Relaxed structures from a DFT study of interstitial H near the interface of Al2O3 on GaN(0001)

They can include metastable forms and reference structures, such as a clean host or a free molecule. Learned potentials proposed many of the starting structures, and made any amorphous part.

A periodic cell (Al104Ga150H9N150O158, charge -1), relaxed in HSE06:
571
Lattice="11.037 11.47 0 -11.92 11.47 0 -0.3313 -0.3754 23.6772" pbc="T T T"
N -3.599 5.511 0.042
N 3.013 12.386 0.015
N 5.174 14.733 0.017
N 0.342 21.549 0.034
N 2.533 3.981 0.085
N -0.508 4.791 0.079
N -4.49 8.56 0.135
N 0.823 10.137 0.131
N -3.159 13.914 0.121
N 8.308 13.93 0.122
N 2.092 15.502 0.101
N -0.956 16.255 0.143
N -4.046 16.952 0.065
N 0.335 1.68 0.193
N 4.757 6.247 0.182
N -1.391 7.846 0.244
N 6.964 8.543 0.169
N -7.568 9.36 0.183
N 3.908 9.365 0.185
N -5.368 11.634 0.224
N 6.102 11.648 0.25
N -0.084 13.175 0.218
N 4.317 17.75 0.189
N 1.698 7.066 0.25
N -2.287 10.89 0.263
N 9.143 10.879 0.285
N 1.243 18.54 0.27
N -1.879 19.295 0.311
Ga -8.938 10.615 0.732
Ga -6.761 12.934 0.67
Ga 4.743 12.976 0.697
Ga -9.764 13.647 0.705
Ga 1.739 13.686 0.718
Ga -4.556 15.192 0.678
Ga 6.936 15.223 0.682
Ga -0.992 3.023 0.753
Ga 1.23 5.242 0.777
Ga -1.872 6.016 0.764
Ga -4.905 6.759 0.766
Ga 3.495 7.572 0.815
Ga 0.368 8.369 0.835
Ga -5.799 9.82 0.811
Ga 5.671 9.827 0.821
Ga 2.591 10.654 0.777
Ga -0.5 11.368 0.839
Ga -3.604 12.184 0.835
Ga -1.431 14.482 0.783
Ga -7.607 15.926 0.753
Ga 3.884 15.952 0.765
Ga 0.788 16.723 0.819
Ga -2.337 17.468 0.818
Ga -5.36 18.21 0.78
Ga 3.042 19.048 0.826
Ga -0.105 19.827 0.841
Ga -0.967 22.802 0.789
Ga -2.762 9.079 0.852
Ga 8.679 9.079 0.896
Ga 7.865 12.206 0.858
N 2.112 2.198 2.675
N -0.97 2.98 2.714
N 4.308 4.485 2.717
N 1.233 5.265 2.729
N -1.852 6.025 2.729
N -4.939 6.795 2.728
N 6.532 6.785 2.743
N -8.941 10.621 2.703
N 2.561 10.635 2.736
N 10.95 11.376 2.738
N -6.737 12.908 2.661
N 4.758 12.924 2.688
N 1.681 13.685 2.692
N -1.414 14.449 2.733
N -4.524 15.195 2.678
N 6.968 15.209 2.686
N 3.873 15.971 2.729
N 3.445 7.566 2.757
N 0.365 8.338 2.769
N -2.742 9.094 2.783
N 8.722 9.093 2.821
N -5.827 9.855 2.751
N 5.654 9.859 2.766
N -0.52 11.389 2.768
N -3.627 12.158 2.766
N 7.852 12.168 2.788
N 0.788 16.742 2.76
N -2.307 17.487 2.767
N 2.997 19.039 2.763
N -0.09 19.805 2.777
Ga -3.622 5.51 3.35
Ga -8.49 12.404 3.34
Ga -6.282 14.681 3.331
Ga 5.212 14.699 3.341
Ga 0.351 1.7 3.356
Ga 2.546 3.975 3.354
Ga -0.531 4.756 3.374
Ga 4.763 6.269 3.358
Ga 1.68 7.043 3.385
Ga -1.411 7.806 3.377
Ga -4.511 8.574 3.388
Ga 6.954 8.569 3.411
Ga -7.607 9.363 3.366
Ga 3.88 9.357 3.38
Ga 0.809 10.119 3.401
Ga -2.297 10.883 3.392
Ga 9.179 10.888 3.405
Ga -5.41 11.655 3.355
Ga 6.073 11.658 3.376
Ga 3.004 12.421 3.357
Ga -0.079 13.183 3.371
Ga -3.192 13.953 3.363
Ga 8.294 13.962 3.373
Ga 2.115 15.46 3.37
Ga -0.976 16.227 3.395
Ga -4.08 16.966 3.365
Ga 4.33 17.754 3.359
Ga 1.233 18.523 3.401
Ga -1.863 19.277 3.397
Ga 0.351 21.588 3.402
N 0.343 1.694 5.318
N 2.535 3.982 5.316
N -0.537 4.75 5.332
N -3.626 5.522 5.305
N 4.756 6.286 5.314
N 1.665 7.041 5.335
N -1.416 7.809 5.328
N -4.511 8.593 5.331
N -7.616 9.364 5.319
N 3.871 9.356 5.331
N 0.789 10.11 5.344
N -2.296 10.883 5.336
N -5.406 11.656 5.306
N 6.077 11.653 5.328
N -8.502 12.409 5.301
N 2.988 12.414 5.315
N -0.092 13.175 5.324
N -3.184 13.945 5.318
N 8.299 13.942 5.335
N -6.283 14.694 5.293
N 5.205 14.702 5.304
N 2.102 15.465 5.328
N -0.978 16.228 5.346
N -4.076 16.987 5.317
N 4.32 17.769 5.313
N 1.221 18.52 5.348
N -1.861 19.282 5.348
N 0.337 21.581 5.348
N 6.961 8.588 5.357
N 9.181 10.885 5.357
Ga 4.306 4.497 5.929
Ga -4.943 6.801 5.941
Ga -5.845 9.872 5.944
Ga -3.634 12.156 5.945
Ga -6.741 12.918 5.944
Ga -4.521 15.207 5.949
Ga 3.878 15.979 5.929
Ga -0.092 -0.079 5.999
Ga 2.098 2.203 5.976
Ga -0.969 2.966 5.982
Ga -4.069 3.746 5.954
Ga 1.222 5.26 5.982
Ga -1.866 6.025 5.959
Ga 6.524 6.794 5.955
Ga -8.046 7.575 5.951
Ga 3.431 7.565 5.951
Ga 0.345 8.322 5.973
Ga -2.734 9.093 5.958
Ga 8.74 9.095 5.979
Ga 5.633 9.874 5.972
Ga -8.939 10.634 5.974
Ga 2.55 10.632 5.971
Ga -0.529 11.391 5.975
Ga 7.843 12.155 5.975
Ga 4.751 12.924 5.956
Ga 1.667 13.681 5.973
Ga -1.418 14.442 5.97
Ga 0.782 16.739 5.99
Ga -2.315 17.498 5.967
Ga -0.1 19.797 5.991
N 2.084 2.206 7.941
N -0.964 2.954 7.947
N -4.07 3.747 7.906
N 4.296 4.508 7.875
N -1.876 6.019 7.908
N -4.938 6.821 7.884
N 6.528 6.814 7.901
N -8.057 7.583 7.9
N 3.421 7.572 7.899
N 0.34 8.315 7.923
N -2.723 9.095 7.904
N 8.754 9.095 7.93
N -5.853 9.885 7.889
N 5.623 9.889 7.923
N -8.957 10.638 7.923
N 2.535 10.633 7.919
N -0.522 11.385 7.926
N 7.836 12.143 7.934
N -3.633 12.151 7.892
N -6.759 12.923 7.892
N 4.733 12.928 7.904
N 1.656 13.683 7.93
N -1.416 14.438 7.925
N -4.522 15.212 7.898
N 3.872 15.992 7.874
N -2.323 17.497 7.916
N -0.102 19.788 7.945
N -0.085 -0.089 7.958
N 1.207 5.261 7.951
N 0.77 16.739 7.96
Ga -2.747 2.46 8.544
Ga -6.709 6.314 8.486
Ga 4.755 6.295 8.494
Ga -4.508 8.623 8.503
Ga 6.967 8.617 8.52
Ga -7.621 9.377 8.532
Ga 3.854 9.358 8.545
Ga -2.295 10.887 8.543
Ga -5.411 11.675 8.529
Ga -3.193 13.93 8.53
Ga -6.3 14.705 8.506
Ga 5.188 14.711 8.51
Ga 2.129 15.463 8.537
Ga 0.342 1.673 8.646
Ga 2.552 3.984 8.558
Ga -0.578 4.753 8.585
Ga -3.641 5.537 8.558
Ga 1.667 7.056 8.562
Ga -1.424 7.791 8.563
Ga -10.697 10.089 8.617
Ga 0.784 10.089 8.582
Ga 9.184 10.882 8.585
Ga 6.054 11.679 8.585
Ga -8.512 12.41 8.59
Ga 2.979 12.407 8.573
Ga -0.104 13.159 8.589
Ga -1.022 16.229 8.573
Ga -4.086 16.997 8.555
Ga 1.232 18.534 8.577
Ga -1.864 19.263 8.584
N -6.696 6.343 10.405
N 4.764 6.307 10.419
N -4.5 8.68 10.432
N -6.308 14.721 10.435
N 5.177 14.731 10.439
N -2.749 2.462 10.48
N 2.569 3.99 10.522
N -3.678 5.543 10.519
N 1.682 7.039 10.531
N -1.431 7.759 10.508
N 6.971 8.664 10.451
N -7.636 9.4 10.469
N 3.835 9.361 10.488
N 0.79 10.038 10.537
N -2.274 10.899 10.481
N 9.199 10.885 10.533
N -5.426 11.723 10.464
N -8.542 12.414 10.549
N 2.945 12.404 10.526
N -3.191 13.938 10.465
N 2.158 15.464 10.498
N -1.052 16.23 10.546
N -4.116 16.998 10.516
N -1.863 19.227 10.534
N -0.612 4.75 10.558
N -10.688 10.022 10.58
N 6.008 11.727 10.552
N -0.114 13.145 10.566
N 1.254 18.507 10.562
N 0.335 1.636 10.652
Ga -4.096 3.73 11.047
Ga 1.203 5.246 11.042
Ga -5.852 9.941 11.047
Ga 0.774 16.694 11.005
Ga 4.352 4.547 11.083
Ga -4.968 6.891 11.088
Ga 6.498 6.86 11.055
Ga -7.989 7.612 11.074
Ga 3.464 7.567 11.097
Ga -2.714 9.124 11.058
Ga 8.755 9.104 11.093
Ga 5.609 9.909 11.078
Ga -3.643 12.15 11.149
Ga -6.766 12.969 11.14
Ga -1.46 14.42 11.128
Ga -4.547 15.187 11.057
Ga 3.935 16.053 11.065
Ga 2.104 2.233 11.246
Ga -1.015 2.938 11.157
Ga 0.322 8.251 11.201
Ga -8.956 10.626 11.216
Ga 2.522 10.617 11.185
Ga -0.521 11.323 11.199
Ga 7.825 12.151 11.173
Ga 4.656 13.024 11.205
Ga 1.661 13.695 11.151
Ga -1.953 6.03 11.276
Ga -12.005 11.262 11.309
Ga -2.398 17.496 11.271
Ga -0.115 19.708 11.251
H -3.59 12.106 12.689
H 7.887 12.121 12.711
O 6.555 7.332 12.825
O -4.866 7.452 12.838
O 0.64 16.471 12.834
O 1.056 5.158 12.873
O 3.817 7.402 12.905
O -7.57 7.574 12.866
O -2.389 9.017 12.891
O 5.29 9.89 12.893
O -6.147 10.079 12.855
O -4.627 14.82 12.876
O 6.846 14.828 12.867
O -7.228 16.137 12.945
O 4.369 16.333 12.893
O -2.886 20.399 12.917
O -0.261 10.896 12.998
O -7.027 13.223 12.95
O 4.193 13.577 12.965
O 1.367 13.866 12.987
O 1.829 2.56 13.088
O -1.106 3.029 13.084
O -2.449 6.14 13.121
O 0.195 7.95 13.079
O -8.957 10.856 13.099
O 2.568 10.868 13.062
O -1.532 14.486 13.066
O -2.902 17.589 13.131
O -0.248 19.29 13.141
O -0.718 22.129 13.097
Al -3.292 7.712 13.678
Al -3.819 19.114 13.664
Al 0.461 3.7 13.82
Al 5.248 8.269 13.809
Al -6.172 8.477 13.801
Al -6.352 14.68 13.758
Al 5.165 14.861 13.753
Al 0.094 15.006 13.77
Al -2.782 2.877 13.881
Al -0.868 9.398 13.902
Al -7.313 11.034 13.902
Al -3.202 14.385 13.875
Al 3.616 17.609 13.89
Al 0.393 17.834 13.924
Al 3.959 5.969 13.961
Al 0.79 6.512 14.036
Al 4.133 10.759 13.958
Al -1.391 20.629 14.075
Al 1.131 11.328 14.233
Al -10.381 11.058 14.333
Al 2.533 13.908 14.366
Al -9.209 13.866 14.64
O 8.174 12.771 14.736
O 2.002 17.695 14.706
O -0.315 5.199 14.844
O 6.909 8.576 14.847
O -3.272 12.828 14.759
Al -2.191 5.721 14.931
O 2.406 6.094 14.868
O -4.515 8.672 14.853
O -7.22 9.518 14.941
O 5.041 11.893 14.946
O -0.729 16.75 14.858
Al -2.576 17.207 14.908
O 5.082 6.771 15.031
O 4.161 9.301 14.982
O 0.677 9.791 15.037
O -7.837 14.967 15.046
O 3.703 15.167 14.973
O -6.416 6.944 15.058
O -2.014 7.582 15.115
O -6.387 11.968 15.078
O -0.046 12.373 15.137
O -2.331 19.085 15.101
O 0.374 0.722 15.171
O -2.559 4 15.168
O 9.37 10.197 15.195
O -2.004 10.302 15.17
O -8.903 12.205 15.247
O 2.575 12.283 15.172
O 6.184 14.416 15.218
O -5.284 14.451 15.241
O -2.958 15.501 15.171
O 0.2 21.005 15.239
O 1.015 14.652 15.282
O 1.232 3.127 15.427
H 0.423 7.402 15.414
Al 9.648 11.911 15.351
Al -1.768 12.04 15.382
Al 6.526 12.602 15.569
Al -4.886 12.656 15.62
O -4.025 5.915 15.703
O -4.387 17.412 15.697
Al -3.464 9.648 15.917
Al 7.883 9.618 15.927
Al 6.444 7.286 16.128
Al -4.982 7.358 16.115
Al -4.055 4.19 16.304
Al 0.773 8.675 16.328
Al -4.452 15.692 16.292
Al 2.046 18.023 16.441
O 7.18 11.067 16.536
Al -7.419 12.305 16.542
Al 3.992 12.294 16.462
Al -0.218 4.883 16.626
Al 2.338 6.336 16.631
Al -7.378 9.205 16.623
O -4.167 11.109 16.552
Al 0.254 13.551 16.606
Al 0.528 1.853 16.662
Al 3.931 9.084 16.679
Al 3.867 15.459 16.709
Al -0.546 16.678 16.65
O -8.825 8.25 16.803
O -1.554 13.025 16.829
Al -7.54 15.365 16.767
O 0.326 18.197 16.781
O -1.233 1.295 16.86
O -1.77 5.739 16.895
O 2.403 8.147 16.882
Al 0.468 20.345 16.877
O -2.162 17.334 17.002
Al -2.391 19.099 17.009
Al -1.952 7.519 17.052
O -3.536 8.318 17.105
O 7.883 8.265 17.088
O -5.736 12.909 17.248
O 5.629 12.857 17.162
O 0.784 6.07 17.312
O 5.219 7.976 17.34
O -6.145 8.091 17.348
O -0.695 8.813 17.308
O 3.356 13.863 17.255
O 3.863 10.716 17.387
O -8.101 13.792 17.361
O -5.966 15.943 17.399
O 5.445 15.966 17.374
O 2.752 16.724 17.387
O -0.176 3.384 17.538
O 3.319 5.155 17.48
O -7.465 10.757 17.495
O -0.285 15.162 17.476
O -1.242 20.352 17.464
O -3.012 3.753 17.773
O -3.389 15.308 17.773
Al -1.946 2.385 18.032
Al -2.395 13.921 18.043
Al -4.746 11.804 18.081
Al 6.596 11.787 18.075
O -10.503 12.763 18.111
O 1.077 12.959 18.149
O -9.982 9.76 18.452
Al -2.426 5.272 18.698
Al -2.843 16.835 18.725
O -3.391 12.619 18.767
O 7.969 12.595 18.753
O -1.829 7.055 18.908
Al -1.063 9.379 18.972
O 1.939 10.053 18.996
Al 2.892 13.858 18.958
Al 5.082 7.605 19.081
Al -6.403 7.697 19.054
Al -8.543 13.765 19.076
O -2.262 18.69 19.075
O 5.75 10.734 19.209
O -0.54 11.065 19.227
Al -10.449 11.361 19.181
Al -5.991 16.068 19.224
Al 5.442 16.113 19.186
Al -1.728 20.713 19.165
O -2.682 10.091 19.319
Al 3.777 10.551 19.311
O -5.507 10.738 19.254
Al 1.155 11.584 19.311
Al -0.086 14.962 19.345
Al 0.291 3.344 19.395
O 2.136 3.6 19.363
Al 2.954 5.257 19.419
O -6.832 6.029 19.397
O 8.596 10.085 19.409
Al -7.347 10.634 19.378
O 1.733 15.197 19.387
Al 2.488 16.836 19.383
O 1.199 18.122 19.434
O -1.135 22.416 19.37
O -0.982 2.107 19.538
O -0.795 4.836 19.498
O 4.697 5.938 19.483
O 3.766 8.65 19.524
O -7.734 8.81 19.456
O -1.337 13.703 19.469
O -1.195 16.439 19.453
O 1.762 6.581 19.598
O -8.527 12.024 19.603
O -3.956 5.163 19.713
Al -0.152 6.577 19.655
Al 1.932 8.407 19.719
Al 9.336 11.899 19.685
Al -1.988 11.977 19.664
O 2.963 12.231 19.691
O -7.053 14.695 19.717
O 4.374 14.772 19.689
O -4.357 16.638 19.737
Al 1.485 19.916 19.662
O 0.115 8.384 19.806
Al -4.259 9.626 19.811
O -4.962 8.073 19.929
Al 6.988 9.706 19.887
Al -0.66 18.138 19.865
O 6.494 8.065 19.956
O -0.354 19.954 20.132
O -10.34 11.145 21.123
O 0.542 3.536 21.319
O 3.095 5.04 21.332
O -7.473 10.612 21.337
O 3.859 10.602 21.316
O 1.069 11.377 21.278
O 0.115 15.106 21.313
O 2.599 16.671 21.321
O -2.53 12.095 21.396
O 8.819 12.069 21.427
O -5.159 13.524 21.38
O 6.282 13.579 21.38
O -0.646 6.307 21.477
O -9.438 8.634 21.48
O 1.925 8.675 21.543
O -8.503 13.708 21.532
O -2.519 3.848 21.591
Al -3.863 5.129 21.645
O -4.109 9.711 21.587
O 3.006 13.831 21.648
Al -6.648 14.386 21.596
Al 4.803 14.443 21.58
O -2.937 15.306 21.605
O -6.082 16.205 21.578
O 5.365 16.268 21.563
O -1.154 17.769 21.591
O -3.398 6.918 21.711
O -1.295 9.289 21.726
O 7.158 9.759 21.661
Al -8.76 11.887 21.657
Al 2.742 11.999 21.701
Al -4.301 16.58 21.68
Al -0.855 4.516 21.832
O 4.811 7.614 21.791
O -6.614 7.65 21.751
O -3.918 18.372 21.757
O -1.942 20.709 21.757
Al 0.013 21.038 21.76
Al 2.237 3.584 21.872
Al 6.606 8.05 21.898
Al -4.798 8.059 21.87
Al 0.53 9.758 21.91
Al -3.541 13.583 21.912
Al 7.901 13.601 21.907
Al 1.81 15.159 21.879
Al -1.296 15.972 21.936
Al 4.498 5.859 21.99
Al -7.805 8.989 21.998
Al 3.614 8.982 21.986
Al 4.048 17.387 22.007
Al -1.76 7.523 22.078
Al 8.707 10.449 22.14
Al -2.618 10.464 22.118
Al -2.315 18.98 22.163
H -0.015 1.29 22.851
H 1.35 6.732 22.909
H -5.672 11.238 22.882
H 5.805 11.245 22.908
H -0.421 12.764 22.877
H 0.912 18.189 22.929
N -8.829 11.967 23.647
N -6.655 14.316 23.663
